Relaxed structures from a DFT study of the aqueous cleavage of the Si-Si bond of SiF-Si at a corner of a ten-atom cage cut from silicon and capped with H, as on a (111) face (a cluster model of silicon) by OH⁻; 3 further explicit waters

They can include metastable forms and fragments. Learned potentials proposed many of the starting structures.

The reactants' complex (1 F, 22 H, 4 O and 10 Si atoms, charge -1, singlet), relaxed in B3LYP-D4 in a continuum of water:
37
pbc="F F F"
F 0.144 -0.129 2.839
Si 0.557 0.069 1.24
Si 2.83 0.665 1.163
Si 3.461 0.963 -1.08
Si 3.107 -1.034 -2.262
Si 0.841 -1.633 -2.142
Si -0.472 0.074 -3.076
Si -0.11 2.082 -1.917
Si 2.159 2.668 -2.029
Si -0.753 1.791 0.323
Si 0.235 -1.962 0.104
O -3.511 -1.156 2.286
O -3.823 -1.041 -0.301
O -1.604 -2.565 3.41
O -2.596 0.949 3.562
H 3.645 -0.411 1.791
H 3.04 1.924 1.93
H 4.904 1.335 -1.129
H 3.948 -2.119 -1.685
H 3.504 -0.846 -3.685
H 0.618 -2.905 -2.889
H -1.912 -0.296 -3.002
H -0.11 0.251 -4.51
H -0.941 3.167 -2.515
H 2.556 2.868 -3.45
H 2.387 3.946 -1.299
H -0.539 3.043 1.098
H -2.196 1.437 0.381
H -1.178 -2.404 0.193
H 1.104 -3.004 0.718
H -4.36 -1.396 2.684
H -3.698 -1.069 0.71
H -3.389 -0.223 -0.584
H -2.353 -2.04 2.971
H -0.882 -1.924 3.489
H -2.968 0.147 3.063
H -1.643 0.779 3.6

The products' complex (1 F, 22 H, 4 O and 10 Si atoms, charge -1, singlet), relaxed in B3LYP-D4 in a continuum of water:
37
pbc="F F F"
F 1.439 0.214 3.339
Si 1.422 0.166 1.676
Si 0.237 2.164 1.174
Si -2.11 2.018 1.309
Si -2.759 0.127 2.536
Si -2.038 -1.818 1.442
Si -2.964 -1.888 -0.713
Si -2.329 -0.019 -1.984
Si -3.019 1.916 -0.851
Si -0.017 -0.008 -2.383
Si 0.313 -1.901 1.296
O 3.881 -0.703 -2.469
O 3.892 -2.012 0.017
O 2.9 0.185 1.089
O 3.564 1.674 -1.003
H 0.598 2.664 -0.184
H 0.682 3.208 2.145
H -2.643 3.242 1.977
H -2.167 0.188 3.902
H -4.241 0.104 2.686
H -2.531 -3.01 2.193
H -4.452 -1.912 -0.625
H -2.533 -3.139 -1.399
H -3.015 -0.078 -3.308
H -4.508 1.91 -0.773
H -2.613 3.129 -1.616
H 0.372 1.175 -3.194
H 0.391 -1.242 -3.103
H 0.794 -2.873 2.322
H 0.671 -2.47 -0.034
H 3.76 0.194 -2.086
H 3.915 -1.272 -1.668
H 4.788 -2.126 0.368
H 3.534 -1.19 0.474
H 0.724 0.049 -1.102
H 3.283 1.153 -0.192
H 2.778 2.181 -1.258

An intermediate (1 F, 22 H, 4 O and 10 Si atoms, charge -1, singlet), relaxed in B3LYP-D4 in a continuum of water:
37
pbc="F F F"
F 2.24 1.651 -0.257
Si 1.059 0.498 0.559
Si 2.401 -1.316 -0.128
Si 1.28 -2.814 -1.554
Si -0.191 -4.114 -0.273
Si -1.673 -2.656 0.806
Si -2.989 -1.73 -0.897
Si -1.609 -0.354 -2.198
Si 0.078 -1.644 -3.192
Si -0.684 1.307 -0.811
Si -0.461 -0.951 1.893
O 1.407 1.312 2.031
O 1.955 4.317 -0.225
O -0.628 2.836 3.089
O -0.462 4.832 1.104
H 3.667 -0.917 -0.812
H 2.816 -2.105 1.073
H 2.281 -3.697 -2.225
H -0.922 -5.088 -1.134
H 0.597 -4.904 0.717
H -2.546 -3.44 1.733
H -3.615 -2.795 -1.732
H -4.096 -0.908 -0.328
H -2.418 0.295 -3.275
H 1.002 -0.763 -3.963
H -0.524 -2.605 -4.162
H -1.801 1.8 0.05
H -0.297 2.455 -1.685
H 0.265 -1.664 2.999
H -1.515 -0.161 2.618
H 2.095 1.989 1.931
H 2.095 3.342 -0.245
H 2.708 4.667 0.274
H 0.082 2.236 2.755
H -1.441 2.314 3.017
H -0.549 4.137 1.793
H 0.391 4.636 0.656

An intermediate (1 F, 22 H, 4 O and 10 Si atoms, charge -1, singlet), relaxed in B3LYP-D4 in a continuum of water:
37
pbc="F F F"
F -2.15 1.326 2.726
Si -1.5 0.355 1.55
Si 0.805 0.387 2.073
Si 2.079 1.86 0.752
Si 0.712 3.569 -0.087
Si -0.831 2.664 -1.602
Si 0.293 1.526 -3.323
Si 1.551 -0.246 -2.444
Si 3.134 0.751 -1.03
Si 0.282 -1.787 -1.174
Si -2.35 1.298 -0.438
O -2.185 -1.127 1.783
O -3.152 -2.68 -0.339
O 0.828 -4.053 1.245
O -0.875 -3 3.097
H 0.92 0.835 3.493
H 1.371 -0.985 2.006
H 3.115 2.466 1.642
H -0.004 4.251 1.029
H 1.553 4.593 -0.77
H -1.623 3.785 -2.195
H 1.092 2.541 -4.078
H -0.738 1.014 -4.274
H 2.323 -0.846 -3.581
H 3.997 1.747 -1.734
H 4.055 -0.273 -0.451
H -0.285 -0.654 -0.316
H -0.921 -1.859 -2.116
H -2.896 0.237 -1.323
H -3.502 2.161 -0.035
H -0.217 -3.38 2.457
H -2.851 -2.122 0.411
H -2.517 -2.477 -1.046
H 0.756 -3.446 0.454
H -1.685 -1.821 2.312
H -0.342 -2.621 3.813
H 1.757 -3.986 1.515
